Relaxed structures: I-42d CuInS2(110) on F-43m TiPtSn(110)

2 cells of CuInS2(110) on 3 of TiPtSn(110), with [1-10] along [1-1-2]; the film is strained by −2.7% and −3.6% in the plane and +3.4% along its normal. The learned potential PET-MAD placed the film on the substrate, for up to three pairs of terminations. DFT then relaxed up to 6 Å on each side of the interface, with the rest of the substrate held and the rest of the film rigid, and the same atoms of each slab alone.

The interface (24 Cu, 24 In, 33 Pt, 48 S, 33 Sn and 33 Ti atoms), relaxed in r2SCAN+rVV10:
195
Lattice="4.3688 6.1785 0 -8.7377 6.1785 0 0 0 60.48" pbc="T T F"
Sn 0.004 2.91 6.992
Sn -4.365 9.088 6.992
Sn 0.004 9.088 6.992
Pt -2.181 4.555 7.35
Pt 2.187 4.555 7.35
Ti -4.365 6.031 7.348
Ti 0.003 6.031 7.348
Pt -2.181 10.733 7.35
Ti -4.365 12.209 7.348
Ti -2.183 3.078 9.346
Ti -6.552 9.257 9.346
Ti -2.183 9.257 9.346
Pt -0.001 1.533 9.388
Sn -6.553 6.202 9.422
Sn -2.184 6.202 9.422
Sn 2.184 6.202 9.422
Pt -4.37 7.712 9.388
Pt -0.001 7.712 9.388
Sn 0 3.086 11.559
Pt -2.186 4.632 11.566
Pt 2.183 4.632 11.566
Ti -4.368 6.177 11.58
Ti 0.001 6.177 11.58
Sn -4.369 9.265 11.559
Sn 0 9.265 11.559
Pt -2.186 10.81 11.566
Ti -4.368 12.355 11.58
Pt 0 1.545 13.74
Ti -2.184 3.089 13.74
Ti 2.184 3.089 13.74
Sn -6.553 6.178 13.74
Sn -2.184 6.178 13.74
Sn 2.184 6.179 13.74
Pt -4.369 7.723 13.74
Pt 0 7.723 13.74
Ti -2.184 9.268 13.74
Ti 0 0 15.924
Sn -4.369 3.089 15.924
Sn 0 3.089 15.924
Pt -6.553 4.634 15.924
Pt -2.184 4.634 15.924
Pt 2.184 4.634 15.924
Ti -4.369 6.178 15.924
Ti 0 6.178 15.924
Sn -4.369 9.268 15.924
Pt 0 1.545 18.109
Ti -2.184 3.089 18.109
Ti 2.184 3.089 18.109
Sn -6.553 6.178 18.109
Sn -2.184 6.178 18.109
Sn 2.184 6.179 18.109
Pt -4.369 7.723 18.109
Pt 0 7.723 18.109
Ti -2.184 9.268 18.109
Ti 0 0 20.293
Sn -4.369 3.089 20.293
Sn 0 3.089 20.293
Pt -6.553 4.634 20.293
Pt -2.184 4.634 20.293
Pt 2.184 4.634 20.293
Ti -4.369 6.178 20.293
Ti 0 6.178 20.293
Sn -4.369 9.268 20.293
Pt 0 1.545 22.478
Ti -2.184 3.089 22.478
Ti 2.184 3.089 22.478
Sn -6.553 6.178 22.478
Sn -2.184 6.178 22.478
Sn 2.184 6.179 22.478
Pt -4.369 7.723 22.478
Pt 0 7.723 22.478
Ti -2.184 9.268 22.478
Pt -6.547 4.63 24.638
Pt 2.171 4.625 24.648
Ti -4.36 6.165 24.641
Ti 4.357 6.179 24.644
Sn -4.37 9.279 24.642
Sn -4.352 3.087 24.663
Sn -0.024 3.092 24.659
Pt -2.185 4.648 24.681
Ti -0.014 6.183 24.672
Pt -0.046 1.563 26.844
Ti 2.147 3.053 26.824
Sn -6.602 6.223 26.768
Sn 2.166 6.178 26.795
Pt -4.365 7.678 26.765
Ti -2.156 9.309 26.829
Ti -2.202 3.123 26.947
Sn -2.141 6.189 26.878
Pt 0.013 7.741 26.857
Sn -4.292 9.344 28.792
Pt 2.207 4.56 28.943
Pt -6.564 4.771 28.92
Ti -4.4 6.128 28.897
Pt -2.222 4.622 29.046
Ti -0.047 0.162 29.099
Sn -0.009 3.062 29.116
Sn -0.146 9.239 29.093
Ti 0.073 6.261 29.161
S 2.183 6.65 30.181
S -4.215 7.598 30.618
S -7.51 5.698 31.079
S -1.202 5.837 31.129
Cu 0.764 1.713 31.164
Cu -0.889 8.048 31.26
In -5.926 9.907 31.525
In -3.049 3.471 31.604
Cu -4.36 7.864 32.907
S -2.133 8.681 33.047
S 0.026 2.53 33.1
Cu -2.09 1.72 33.225
In -6.409 4.975 33.205
In 0.041 5.045 33.172
S -4.077 5.566 33.162
S 2.394 5.645 33.33
S -5.221 8.697 34.932
S -3.119 2.598 35.085
Cu -3.283 4.879 35.144
In 1.165 1.792 35.185
Cu 3.302 4.784 35.206
In -1.071 7.968 35.173
S -7.629 5.511 35.29
S -1.095 5.516 35.316
S -4.331 5.502 37.056
S 2.223 5.502 37.056
In -2.154 1.781 37.176
Cu -6.508 4.858 37.179
Cu 0.045 4.858 37.179
In -4.338 7.96 37.176
S 0.168 2.592 37.299
S -2.017 8.77 37.299
S -7.479 5.683 39.066
S -0.926 5.683 39.066
Cu 1.138 1.771 39.19
In -3.246 4.869 39.187
In 3.307 4.869 39.187
Cu -1.046 7.949 39.19
S -3.237 2.411 39.307
S -5.421 8.589 39.307
S 0.038 2.412 41.075
S -2.146 8.591 41.075
Cu -2.139 1.769 41.198
In -6.522 4.871 41.196
In 0.031 4.871 41.196
Cu -4.324 7.948 41.198
S -4.201 5.681 41.318
S 2.352 5.681 41.318
S -3.11 2.594 43.085
S -5.295 8.772 43.085
In 1.123 1.78 43.206
Cu -3.23 4.86 43.209
Cu 3.323 4.86 43.209
In -1.062 7.959 43.206
S -7.606 5.5 43.326
S -1.052 5.5 43.326
S -4.331 5.502 45.094
S 2.223 5.502 45.094
In -2.154 1.781 45.215
Cu -6.508 4.858 45.217
Cu 0.045 4.858 45.217
In -4.338 7.96 45.215
S 0.168 2.592 45.337
S -2.017 8.77 45.337
S -7.479 5.683 47.104
S -0.926 5.683 47.104
Cu 1.138 1.771 47.228
In -3.246 4.869 47.225
In 3.307 4.869 47.225
Cu -1.046 7.949 47.228
S -3.237 2.411 47.345
S -5.421 8.589 47.345
S 0.062 2.408 49.113
S -2.123 8.586 49.113
Cu -2.117 1.746 49.207
In -6.539 4.863 49.225
In 0.014 4.863 49.225
Cu -4.301 7.925 49.207
S -4.207 5.651 49.381
S 2.346 5.651 49.381
S -3.06 2.658 51.075
S -5.244 8.836 51.075
In 1.21 1.819 51.239
In -0.974 7.998 51.239
S -7.677 5.527 51.308
S -1.124 5.527 51.308
Cu -3.396 4.949 51.445
Cu 3.157 4.949 51.445
Cu -6.149 4.641 52.626
Cu 0.405 4.641 52.626
In -1.843 1.374 52.759
In -4.028 7.552 52.759
S 0.207 2.526 53.368
S -1.978 8.705 53.368
S -4.264 5.335 53.506
S 2.289 5.335 53.506

The strained slab of I-42d CuInS2(110) alone (24 Cu, 24 In and 48 S atoms), relaxed in r2SCAN+rVV10:
96
Lattice="4.3688 6.1785 0 -8.7377 6.1785 0 0 0 35.84" pbc="T T F"
S -5.411 8.399 6.611
S 1.143 8.399 6.611
S -7.48 5.606 6.744
S -0.927 5.606 6.744
In -2.981 4.447 7.336
In -5.165 10.626 7.336
Cu -7.296 7.713 7.483
Cu -0.743 7.713 7.483
Cu -2.335 1.847 8.662
Cu -4.519 8.026 8.662
S -0.069 2.423 8.818
S -2.254 8.601 8.818
In -6.471 4.894 8.879
In 0.082 4.894 8.879
S -4.183 5.742 9.033
S 2.371 5.742 9.033
S -3.148 2.564 10.734
S -5.332 8.742 10.733
In 1.079 1.759 10.9
Cu -3.246 4.839 10.909
Cu 3.307 4.839 10.909
In -1.105 7.938 10.9
S -7.618 5.484 11.006
S -1.065 5.484 11.006
S -4.363 5.498 12.774
S 2.19 5.498 12.774
In -2.186 1.778 12.894
Cu -6.541 4.855 12.896
Cu 0.012 4.855 12.896
In -4.37 7.956 12.894
S 0.135 2.588 13.017
S -2.049 8.767 13.017
S -7.511 5.679 14.784
S -0.958 5.679 14.784
Cu 1.106 1.767 14.908
In -3.278 4.866 14.905
In 3.275 4.866 14.905
Cu -1.079 7.946 14.908
S -3.269 2.408 15.025
S -5.454 8.586 15.025
S 0.006 2.409 16.793
S -2.179 8.588 16.793
Cu -2.172 1.766 16.916
In -6.555 4.867 16.913
In -0.002 4.867 16.913
Cu -4.356 7.944 16.916
S -4.234 5.678 17.036
S 2.32 5.678 17.036
S -3.143 2.59 18.803
S -5.327 8.769 18.803
In 1.09 1.777 18.924
Cu -3.263 4.857 18.927
Cu 3.29 4.857 18.927
In -1.094 7.955 18.924
S -7.638 5.497 19.044
S -1.085 5.497 19.044
S -4.363 5.498 20.812
S 2.19 5.498 20.812
In -2.186 1.778 20.933
Cu -6.541 4.855 20.935
Cu 0.012 4.855 20.935
In -4.37 7.956 20.933
S 0.135 2.588 21.055
S -2.049 8.767 21.055
S -7.511 5.679 22.822
S -0.958 5.679 22.822
Cu 1.106 1.767 22.946
In -3.278 4.866 22.943
In 3.275 4.866 22.943
Cu -1.079 7.946 22.946
S -3.269 2.408 23.063
S -5.454 8.586 23.063
S 0.029 2.404 24.831
S -2.155 8.583 24.831
Cu -2.149 1.743 24.924
In -6.572 4.859 24.943
In -0.018 4.859 24.943
Cu -4.334 7.921 24.924
S -4.24 5.648 25.099
S 2.314 5.648 25.099
S -3.092 2.654 26.793
S -5.277 8.833 26.793
In 1.178 1.816 26.957
S -7.71 5.523 27.026
S -1.156 5.523 27.026
In -1.006 7.995 26.957
Cu -3.429 4.945 27.163
Cu 3.124 4.945 27.163
Cu -6.181 4.637 28.343
Cu 0.372 4.637 28.343
In -1.876 1.37 28.477
In -4.06 7.549 28.477
S 0.174 2.523 29.086
S -2.01 8.702 29.086
S -4.297 5.332 29.224
S 2.256 5.332 29.224
